Relaxed structures from a DFT study of an adlayer of Al(CH3) on W(110)

They can include metastable forms and reference structures, such as a clean host or a free molecule. Learned potentials proposed many of the starting structures, and made any amorphous part.

A slab (Al14C14H42W64), relaxed in rev-vdW-DF2 with the first 32 atoms held:
134
Lattice="10.9878 0 0 -3.6626 10.3594 0 0 0 25" pbc="T T F"
W 0 0 6
W 2.747 0 6
W 5.494 0 6
W 8.241 0 6
W -0.916 2.59 6
W 1.831 2.59 6
W 4.578 2.59 6
W 7.325 2.59 6
W -1.831 5.18 6
W 0.916 5.18 6
W 3.663 5.18 6
W 6.41 5.18 6
W -2.747 7.769 6
W 0 7.769 6
W 2.747 7.769 6
W 5.494 7.769 6
W 0.916 1.295 8.243
W 3.663 1.295 8.243
W 6.41 1.295 8.243
W 9.156 1.295 8.243
W 0 3.885 8.243
W 2.747 3.885 8.243
W 5.494 3.885 8.243
W 8.241 3.885 8.243
W -0.916 6.475 8.243
W 1.831 6.475 8.243
W 4.578 6.475 8.243
W 7.325 6.475 8.243
W -1.831 9.064 8.243
W 0.916 9.064 8.243
W 3.663 9.064 8.243
W 6.41 9.064 8.243
W 2.733 0.021 10.457
W 10.984 0.005 10.466
W 1.827 2.612 10.485
W 4.596 2.585 10.472
W 7.327 2.568 10.484
W 10.063 2.582 10.477
W 0.901 5.203 10.458
W 3.665 5.175 10.489
W 6.412 5.166 10.494
W 9.149 5.182 10.47
W 5.492 7.748 10.489
W -0.004 7.79 10.483
W 2.765 7.769 10.477
W 8.23 7.761 10.473
W 4.584 10.345 10.496
W 1.834 10.352 10.492
W 2.781 3.959 12.639
W 0.946 9.135 12.645
W 0.885 1.333 12.714
W 3.631 1.33 12.7
W 5.509 3.814 12.75
W 0.024 3.936 12.69
W 8.269 3.881 12.678
W -0.962 6.503 12.703
W 1.805 6.516 12.7
W -1.81 9.112 12.684
W 6.442 9.057 12.665
W 6.436 1.221 12.761
W 9.155 1.29 12.77
W 4.594 6.415 12.769
W 7.305 6.454 12.786
W 3.687 9.005 12.788
Al 1.972 2.472 14.747
Al 0.079 7.637 14.715
Al 10.694 0.076 14.791
Al 7.437 2.635 14.765
Al 0.965 5.14 14.806
Al 8.869 5.262 14.829
Al 5.563 7.917 14.794
Al -0.9 10.309 14.819
Al 4.863 2.076 14.868
Al -0.74 2.721 14.887
Al 3.007 7.281 14.892
Al -2.652 7.913 14.863
Al 5.557 5.11 15.014
Al 3.425 10.242 15.108
H 2.843 4.965 15.706
H 0.926 10.099 15.747
C 2.598 3.928 15.992
C 0.639 9.062 15.99
H 3.621 3.545 16.07
H 1.646 8.634 16.058
C 2.271 0.808 16.609
C 7.974 2.439 16.648
C 0.424 5.975 16.574
C 10.305 0.032 16.732
H 8.74 3.184 16.75
C 5.821 7.562 16.728
H 8.455 1.489 16.85
H 2.467 1.862 16.826
C -0.101 2.966 16.845
C 8.473 5.221 16.797
H 0.443 7.049 16.766
C -2.096 8.173 16.819
H 5.58 10.163 16.791
H 1.247 0.611 16.897
C 4.859 1.795 16.896
H 7.521 4.713 16.881
H -0.57 5.664 16.861
C 2.939 7.144 16.944
H 6.773 7.063 16.871
H 2.205 3.933 17.016
C 5.437 4.751 17.011
H 0.254 9.044 17.017
H -1.801 9.195 17.011
H 0.81 2.443 17.114
H 0.07 4.009 17.082
H 5.082 6.86 17.063
H -1.272 7.538 17.141
H 4.68 0.767 17.197
H 5.745 3.733 17.22
H 8.345 6.206 17.229
C 3.342 10.059 17.15
H 10.455 0.96 17.268
H 5.843 2.019 17.279
H 1.131 5.592 17.318
H 3.134 6.117 17.266
H 7.176 9.613 17.271
H 2.911 0.323 17.353
H 4.406 4.838 17.368
H 2.016 7.444 17.435
H 3.699 7.763 17.394
H 5.778 8.42 17.395
H 4.155 2.413 17.46
H 7.281 2.666 17.461
H 9.155 4.687 17.466
H 8.067 7.973 17.507
H 2.441 9.543 17.483
H 4.178 9.475 17.542
H -0.854 2.617 17.553
H 6.039 5.396 17.648
H 7.022 0.646 17.68

A slab (Al14C14H42W64), relaxed in rev-vdW-DF2 with the first 32 atoms held:
134
Lattice="10.9878 0 0 -3.6626 10.3594 0 0 0 25" pbc="T T F"
W 0 0 6
W 2.747 0 6
W 5.494 0 6
W 8.241 0 6
W -0.916 2.59 6
W 1.831 2.59 6
W 4.578 2.59 6
W 7.325 2.59 6
W -1.831 5.18 6
W 0.916 5.18 6
W 3.663 5.18 6
W 6.41 5.18 6
W -2.747 7.769 6
W 0 7.769 6
W 2.747 7.769 6
W 5.494 7.769 6
W 0.916 1.295 8.243
W 3.663 1.295 8.243
W 6.41 1.295 8.243
W 9.156 1.295 8.243
W 0 3.885 8.243
W 2.747 3.885 8.243
W 5.494 3.885 8.243
W 8.241 3.885 8.243
W -0.916 6.475 8.243
W 1.831 6.475 8.243
W 4.578 6.475 8.243
W 7.325 6.475 8.243
W -1.831 9.064 8.243
W 0.916 9.064 8.243
W 3.663 9.064 8.243
W 6.41 9.064 8.243
W 2.744 0.02 10.488
W 1.812 2.615 10.455
W 4.574 2.581 10.49
W 7.325 2.577 10.492
W 10.058 2.592 10.475
W 0.91 5.201 10.48
W 3.68 5.181 10.473
W 6.406 5.156 10.486
W 9.149 5.172 10.473
W -2.747 7.776 10.463
W -0.011 7.788 10.462
W 2.756 7.767 10.491
W 5.501 7.757 10.496
W 1.849 10.35 10.47
W 4.582 10.338 10.488
W 7.313 10.353 10.479
W 3.683 1.357 12.639
W 1.871 6.544 12.646
W 6.413 1.223 12.723
W 0.927 1.349 12.68
W 9.164 1.288 12.703
W -0.055 3.912 12.702
W 2.721 3.926 12.687
W -0.896 6.522 12.697
W 7.358 6.465 12.65
W -1.849 9.111 12.72
W 0.898 9.095 12.712
W 5.496 3.819 12.757
W 8.215 3.863 12.79
W 4.609 6.42 12.79
W 3.705 8.993 12.773
W 6.42 9.067 12.763
Al 0.975 5.102 14.685
Al 1.862 2.57 14.774
Al 9.865 2.651 14.84
Al 6.446 5.338 14.778
Al 0.063 7.676 14.834
Al 7.972 7.828 14.754
Al -0.68 10.14 14.801
Al 4.815 10.32 14.829
Al 0.269 0.11 14.888
Al 6.785 2.554 14.932
Al 3.888 4.716 14.88
Al -1.765 5.309 14.877
Al 2.172 9.834 14.886
Al 4.204 7.604 15.124
H 3.735 2.435 15.503
H 4.806 1.221 15.66
C 3.731 1.371 15.794
H 1.809 7.478 15.948
C 1.435 6.451 16.101
H 2.409 5.945 16.159
H 6.409 7.413 16.548
C 1.429 3.203 16.618
C 7.455 7.697 16.649
C -0.603 8.639 16.559
C 6.568 5.018 16.734
C 5.282 10.062 16.747
C 0.877 0.413 16.848
C 9.375 2.727 16.782
H 8.597 3.481 16.826
H 1.263 4.261 16.837
C -1.229 5.524 16.848
H -1.615 8.326 16.795
H 3.552 1.347 16.878
C 6.56 2.16 16.902
H 0.52 2.713 16.902
C 3.832 4.539 16.919
H 5.597 9.045 16.938
C 2.016 9.649 16.92
H -0.556 9.693 16.867
H 9.796 0.315 16.991
H 1.85 0.879 16.966
H 5.995 4.151 16.998
H 7.591 4.813 17.02
H 6.922 1.159 17.089
H 8.905 1.811 17.113
H -0.37 4.902 17.097
H 1.025 6.393 17.116
H -0.968 6.552 17.079
H 5.506 2.176 17.197
H 4.13 3.521 17.196
H 7.949 6.918 17.226
C 4.085 7.468 17.173
H 7.456 8.604 17.238
H 0.189 1.108 17.335
H 2.206 2.875 17.311
H 0.064 8.192 17.302
H 1.814 8.641 17.276
H 1.254 10.302 17.35
H 2.886 4.729 17.418
H 4.535 5.21 17.381
H 6.227 5.836 17.361
H 2.945 9.922 17.406
H -0.893 3.018 17.548
H 3.313 6.788 17.528
H -2.768 9.886 17.476
H 4.526 10.314 17.494
H 7.092 2.809 17.591
H 8.993 5.242 17.572
H 5.021 7.131 17.628
H 3.873 8.429 17.624

A slab (Al14C14H42W64), relaxed in rev-vdW-DF2 with the first 32 atoms held:
134
Lattice="10.9878 0 0 -3.6626 10.3594 0 0 0 25" pbc="T T F"
W 0 0 6
W 2.747 0 6
W 5.494 0 6
W 8.241 0 6
W -0.916 2.59 6
W 1.831 2.59 6
W 4.578 2.59 6
W 7.325 2.59 6
W -1.831 5.18 6
W 0.916 5.18 6
W 3.663 5.18 6
W 6.41 5.18 6
W -2.747 7.769 6
W 0 7.769 6
W 2.747 7.769 6
W 5.494 7.769 6
W 0.916 1.295 8.243
W 3.663 1.295 8.243
W 6.41 1.295 8.243
W 9.156 1.295 8.243
W 0 3.885 8.243
W 2.747 3.885 8.243
W 5.494 3.885 8.243
W 8.241 3.885 8.243
W -0.916 6.475 8.243
W 1.831 6.475 8.243
W 4.578 6.475 8.243
W 7.325 6.475 8.243
W -1.831 9.064 8.243
W 0.916 9.064 8.243
W 3.663 9.064 8.243
W 6.41 9.064 8.243
W 2.729 0.025 10.459
W 10.979 0.003 10.475
W 1.827 2.611 10.481
W 4.594 2.589 10.476
W 7.321 2.564 10.482
W 10.069 2.579 10.474
W -1.829 5.183 10.457
W 0.903 5.198 10.464
W 3.674 5.181 10.489
W 6.414 5.167 10.493
W 0.001 7.794 10.486
W 2.765 7.762 10.475
W 5.491 7.75 10.483
W 8.23 7.761 10.477
W 4.578 10.345 10.495
W 1.828 10.35 10.498
W 8.268 3.867 12.637
W 2.791 3.96 12.64
W 0.937 9.131 12.65
W 0.864 1.329 12.712
W 3.632 1.332 12.701
W 0.019 3.929 12.705
W -0.941 6.527 12.701
W 1.813 6.504 12.71
W 7.325 6.466 12.737
W 3.669 8.989 12.746
W -1.817 9.124 12.687
W 6.423 9.051 12.681
W 6.418 1.235 12.764
W 9.132 1.27 12.787
W 5.526 3.829 12.789
W 4.619 6.41 12.783
Al 1.926 2.551 14.685
Al 9.017 5.203 14.69
Al 2.689 0.012 14.82
Al 10.779 0.026 14.806
Al 7.393 2.733 14.803
Al 1.016 5.079 14.837
Al 0.21 7.53 14.78
Al 5.666 7.817 14.835
Al 4.837 2.084 14.884
Al -0.83 2.67 14.889
Al 3.046 7.257 14.918
Al -2.484 7.855 14.88
Al 3.926 10.335 14.962
Al 5.131 5.029 15.108
H 0.938 10.098 15.389
H 2.052 8.967 15.774
C 0.965 9.07 15.793
H 2.764 4.861 15.982
H 7.184 4.759 16.122
C 2.404 3.833 16.159
H 3.374 3.333 16.272
C 7.98 5.472 16.337
H 7.472 6.427 16.396
C 0.248 5.949 16.546
C 10.423 0.186 16.746
C 2.325 0.508 16.739
H -0.796 5.698 16.716
H 9.404 0.549 16.825
C 7.623 2.776 16.8
C 5.8 7.759 16.83
C 4.799 1.755 16.889
C -0.459 2.969 16.876
H 0.341 6.995 16.865
C -1.925 8.037 16.866
H 0.698 9.11 16.856
C 3.613 10.091 16.944
H 4.761 0.682 17.04
H 2.118 1.559 16.978
H 8.489 3.37 17.04
C 2.839 7.046 16.964
C 5.045 4.814 17.141
H -0.981 8.54 17.055
H -2.196 10.314 17.067
H 6.399 0.304 17.233
H 0.558 2.698 17.155
H 1.952 3.811 17.157
H -0.618 4 17.188
H 5.427 6.821 17.214
H 6.814 7.851 17.207
H 3.384 9.055 17.16
H 0.061 0.9 17.255
H 7.746 1.805 17.269
H 6.794 3.293 17.275
H 8.342 5.24 17.348
H 0.827 5.434 17.321
H 2.588 6.038 17.289
H 5.216 8.566 17.263
H 6.816 9.615 17.298
H 3.14 0.206 17.395
H 5.699 2.094 17.383
H 4.904 3.776 17.419
H -1.89 7.087 17.393
H 2.047 7.681 17.367
H -2.664 8.647 17.387
H 3.954 2.156 17.451
H 9.874 2.354 17.484
H 3.745 7.307 17.503
H 8.072 0.011 17.636
H 5.961 5.147 17.638
H 4.216 5.354 17.596

A slab (Al16C16H48W64), relaxed in rev-vdW-DF2 with the first 32 atoms held:
144
Lattice="10.9878 0 0 -3.6626 10.3594 0 0 0 25" pbc="T T F"
W 0 0 6
W 2.747 0 6
W 5.494 0 6
W 8.241 0 6
W -0.916 2.59 6
W 1.831 2.59 6
W 4.578 2.59 6
W 7.325 2.59 6
W -1.831 5.18 6
W 0.916 5.18 6
W 3.663 5.18 6
W 6.41 5.18 6
W -2.747 7.769 6
W 0 7.769 6
W 2.747 7.769 6
W 5.494 7.769 6
W 0.916 1.295 8.243
W 3.663 1.295 8.243
W 6.41 1.295 8.243
W 9.156 1.295 8.243
W 0 3.885 8.243
W 2.747 3.885 8.243
W 5.494 3.885 8.243
W 8.241 3.885 8.243
W -0.916 6.475 8.243
W 1.831 6.475 8.243
W 4.578 6.475 8.243
W 7.325 6.475 8.243
W -1.831 9.064 8.243
W 0.916 9.064 8.243
W 3.663 9.064 8.243
W 6.41 9.064 8.243
W -0.898 2.601 10.445
W 7.319 2.585 10.43
W 2.75 0.003 10.486
W 1.846 2.596 10.497
W 4.569 2.583 10.489
W -1.815 5.205 10.48
W 0.925 5.176 10.527
W 3.653 5.165 10.487
W 6.412 5.19 10.456
W -0.001 7.764 10.501
W 2.74 7.764 10.483
W 5.494 7.769 10.478
W 8.236 7.771 10.492
W 4.572 10.347 10.486
W 1.826 10.355 10.49
W 7.325 10.355 10.461
W 9.191 1.343 12.617
W 5.489 3.858 12.635
W 8.263 3.911 12.572
W 0.93 1.293 12.669
W 6.419 1.286 12.684
W -0.023 3.854 12.738
W 1.817 6.452 12.727
W 4.585 6.46 12.672
W 7.353 6.508 12.723
W 3.624 9.036 12.74
W -1.849 9.06 12.704
W 0.892 9.076 12.738
W 6.385 9.07 12.738
W 3.671 1.306 12.782
W -0.902 6.481 12.818
W 2.747 3.899 12.86
Al 7.408 2.701 14.606
Al 8.273 0.114 14.664
Al 6.201 5.254 14.657
Al 10.82 0.248 14.752
Al 8.985 4.999 14.848
Al 1.56 2.499 14.895
Al 4.583 2.743 14.876
Al 0.762 5.119 14.881
Al 3.364 5.781 14.942
Al -2.782 7.877 14.911
Al 5.248 7.856 14.858
Al -0.853 10.185 14.857
Al 1.946 10.345 14.853
Al 1.339 7.733 15.023
H -0.785 8.393 16.209
C 9.59 0.717 16.415
H 9.703 1.807 16.456
H -0.582 6.705 16.494
C -0.039 7.648 16.468
H 8.525 0.558 16.692
C 2.973 0.11 16.843
H 6.321 2.148 16.799
C 5.393 2.743 16.761
C 8.654 4.731 16.831
C 4.956 7.983 16.813
C 2.351 10.121 16.834
C 1.116 2.249 16.872
H 3.586 4.22 16.867
C 0.942 5.054 16.898
C 3.849 5.281 16.927
C 7.954 7.934 16.919
H 3.173 1.148 17.112
H 0.924 1.201 17.099
H 0.228 2.844 17.101
H 5.69 3.743 17.081
H 9.025 3.74 17.14
H 7.58 4.74 17.076
H 4.929 5.361 17.087
H 3.408 10.041 17.122
Al 3.146 7.382 17.169
H 7.32 8.772 17.232
H 1.876 9.184 17.163
H 0.123 9.876 17.25
H 10.104 0.258 17.276
H 1.68 4.356 17.268
H 1.192 6.03 17.31
H 7.446 7.022 17.252
H 5.595 7.262 17.34
H 5.185 8.956 17.258
H -0.015 4.778 17.354
H -1.589 10.136 17.373
H 5.57 0.517 17.486
H 1.957 2.586 17.496
H -1.866 5.483 17.483
H 0.272 7.868 17.5
H -2.1 8 17.482
H 4.738 2.34 17.553
H 3.389 5.527 17.909
C 2.45 7.498 19.032
H 9.305 2.369 19.218
H 1.488 7.01 19.245
H 2.37 8.551 19.345
H -3.361 9.945 19.369
H -0.978 3.977 19.523
H 6.17 6.379 19.525
H 3.374 2.876 19.583
H 7.053 4.819 19.601
Al 0.87 2.128 19.72
H 2.312 4.304 19.737
H 3.206 7.029 19.688
C -0.935 2.917 19.815
H -1.635 10.138 19.754
H 5.274 4.854 19.851
C 1.021 0.176 19.959
C 6.215 5.396 20.013
C 2.455 3.259 20.057
H 9.706 2.863 20.863
H -2.863 10.309 21.018
H 2.661 3.289 21.142
H 6.368 5.538 21.09

A slab (Al16C16H48W64), relaxed in rev-vdW-DF2 with the first 32 atoms held:
144
Lattice="10.9878 0 0 -3.6626 10.3594 0 0 0 25" pbc="T T F"
W 0 0 6
W 2.747 0 6
W 5.494 0 6
W 8.241 0 6
W -0.916 2.59 6
W 1.831 2.59 6
W 4.578 2.59 6
W 7.325 2.59 6
W -1.831 5.18 6
W 0.916 5.18 6
W 3.663 5.18 6
W 6.41 5.18 6
W -2.747 7.769 6
W 0 7.769 6
W 2.747 7.769 6
W 5.494 7.769 6
W 0.916 1.295 8.243
W 3.663 1.295 8.243
W 6.41 1.295 8.243
W 9.156 1.295 8.243
W 0 3.885 8.243
W 2.747 3.885 8.243
W 5.494 3.885 8.243
W 8.241 3.885 8.243
W -0.916 6.475 8.243
W 1.831 6.475 8.243
W 4.578 6.475 8.243
W 7.325 6.475 8.243
W -1.831 9.064 8.243
W 0.916 9.064 8.243
W 3.663 9.064 8.243
W 6.41 9.064 8.243
W 2.741 0.004 10.462
W 5.505 0.017 10.469
W 8.238 0 10.529
W 1.842 2.607 10.469
W 4.575 2.59 10.529
W 7.315 2.574 10.468
W 10.067 2.594 10.462
W -1.82 5.197 10.469
W 0.913 5.18 10.529
W 3.652 5.164 10.467
W 6.404 5.184 10.462
W -0.01 7.754 10.468
W 2.741 7.773 10.462
W 5.505 7.787 10.469
W 8.238 7.77 10.529
W 7.315 10.343 10.467
W 0.907 1.309 12.573
W 8.233 3.899 12.573
W 4.57 6.489 12.573
W 0.907 9.079 12.573
W 3.66 1.274 12.741
W 9.175 1.284 12.728
W -0.003 3.863 12.741
W 5.512 3.875 12.727
W 1.85 6.464 12.728
W 7.323 6.453 12.741
W 3.659 9.043 12.741
W -1.813 9.054 12.727
W 6.405 1.301 12.82
W 2.742 3.891 12.819
W -0.92 6.481 12.82
W 6.405 9.07 12.819
Al 0.432 0.033 14.693
Al 1.873 2.274 14.725
Al 7.761 2.622 14.693
Al 9.196 4.866 14.726
Al 4.095 5.213 14.693
Al 5.536 7.454 14.725
Al 0.435 7.802 14.693
Al 1.871 10.046 14.726
Al 4.588 2.571 14.909
Al 0.924 5.159 14.909
Al -2.737 7.75 14.909
Al 4.587 10.338 14.909
H 10.247 1.367 16.299
H 6.585 3.952 16.302
H 2.922 6.546 16.299
H -0.74 9.132 16.302
H 4.068 0.36 16.374
H 6.526 2.189 16.426
H 0.408 2.95 16.377
H 2.858 4.785 16.426
H 7.73 5.54 16.374
H -0.8 7.369 16.426
H 4.071 8.13 16.377
H 6.52 9.965 16.426
C 10.81 0.467 16.643
C 7.151 3.053 16.644
C 3.485 5.647 16.643
C -0.175 8.233 16.644
C 5.055 0.022 16.759
C 1.396 2.61 16.758
H 2.069 3.453 16.846
C 8.717 5.202 16.759
C 5.058 7.789 16.758
H 5.732 8.632 16.846
Al 1.863 0.596 16.869
H 5.726 0.866 16.852
Al 9.191 3.19 16.869
Al 5.526 5.776 16.869
H -1.6 6.046 16.852
Al 1.865 8.369 16.869
C 7.986 0.123 17.008
C 4.323 2.716 17.007
C 0.66 5.303 17.008
C 7.985 7.896 17.007
H 7.692 1.11 17.363
H 3.548 2.041 17.376
H 4.018 3.7 17.361
H -0.122 4.636 17.376
H 0.366 6.29 17.362
H 7.21 7.22 17.376
H 7.68 8.88 17.36
H 3.541 9.815 17.376
H 5.184 2.469 17.628
H 1.518 5.046 17.629
H -2.142 7.649 17.628
H 5.181 10.225 17.629
H -0.167 0.494 17.745
H 7.162 3.078 17.746
H 3.496 5.674 17.745
H -0.163 8.258 17.746
H 1.201 2.366 17.82
H 8.517 4.955 17.819
H 4.864 7.546 17.82
H 1.192 10.134 17.819
C 2.247 0.211 18.796
C 9.575 2.803 18.796
C 5.91 5.391 18.796
C 2.25 7.983 18.796
H 9.468 1.736 19.047
H 5.812 4.323 19.046
H 2.143 6.916 19.047
H -1.513 9.503 19.046
H 3.241 0.547 19.13
H -0.415 3.131 19.128
H 6.903 5.728 19.13
H 3.247 8.31 19.128
H 1.509 0.749 19.421
H 8.844 3.348 19.422
H 5.172 5.928 19.421
H 1.518 8.527 19.422

A slab (W64), relaxed in rev-vdW-DF2 with the first 32 atoms held:
64
Lattice="10.9878 0 0 -3.6626 10.3594 0 0 0 25" pbc="T T F"
W 0 0 6
W 2.747 0 6
W 5.494 0 6
W 8.241 0 6
W -0.916 2.59 6
W 1.831 2.59 6
W 4.578 2.59 6
W 7.325 2.59 6
W -1.831 5.18 6
W 0.916 5.18 6
W 3.663 5.18 6
W 6.41 5.18 6
W -2.747 7.769 6
W 0 7.769 6
W 2.747 7.769 6
W 5.494 7.769 6
W 0.916 1.295 8.243
W 3.663 1.295 8.243
W 6.41 1.295 8.243
W 9.156 1.295 8.243
W 0 3.885 8.243
W 2.747 3.885 8.243
W 5.494 3.885 8.243
W 8.241 3.885 8.243
W -0.916 6.475 8.243
W 1.831 6.475 8.243
W 4.578 6.475 8.243
W 7.325 6.475 8.243
W -1.831 9.064 8.243
W 0.916 9.064 8.243
W 3.663 9.064 8.243
W 6.41 9.064 8.243
W 0 0 10.49
W 2.747 0 10.49
W 5.494 0 10.49
W 8.241 0 10.49
W -0.916 2.59 10.489
W 1.831 2.59 10.49
W 4.578 2.59 10.49
W 7.325 2.59 10.49
W -1.831 5.18 10.49
W 0.916 5.18 10.49
W 3.663 5.18 10.49
W 6.409 5.18 10.49
W -2.747 7.769 10.49
W 0 7.77 10.49
W 2.747 7.77 10.49
W 5.494 7.769 10.49
W 0.915 1.295 12.658
W 3.663 1.294 12.658
W 6.409 1.296 12.658
W 9.156 1.294 12.658
W 0 3.885 12.658
W 2.747 3.884 12.658
W 5.493 3.885 12.658
W 8.241 3.885 12.658
W -0.916 6.475 12.659
W 1.831 6.475 12.658
W 4.577 6.475 12.658
W 7.324 6.475 12.658
W -1.831 9.064 12.658
W 0.916 9.064 12.658
W 3.663 9.065 12.658
W 6.41 9.065 12.658
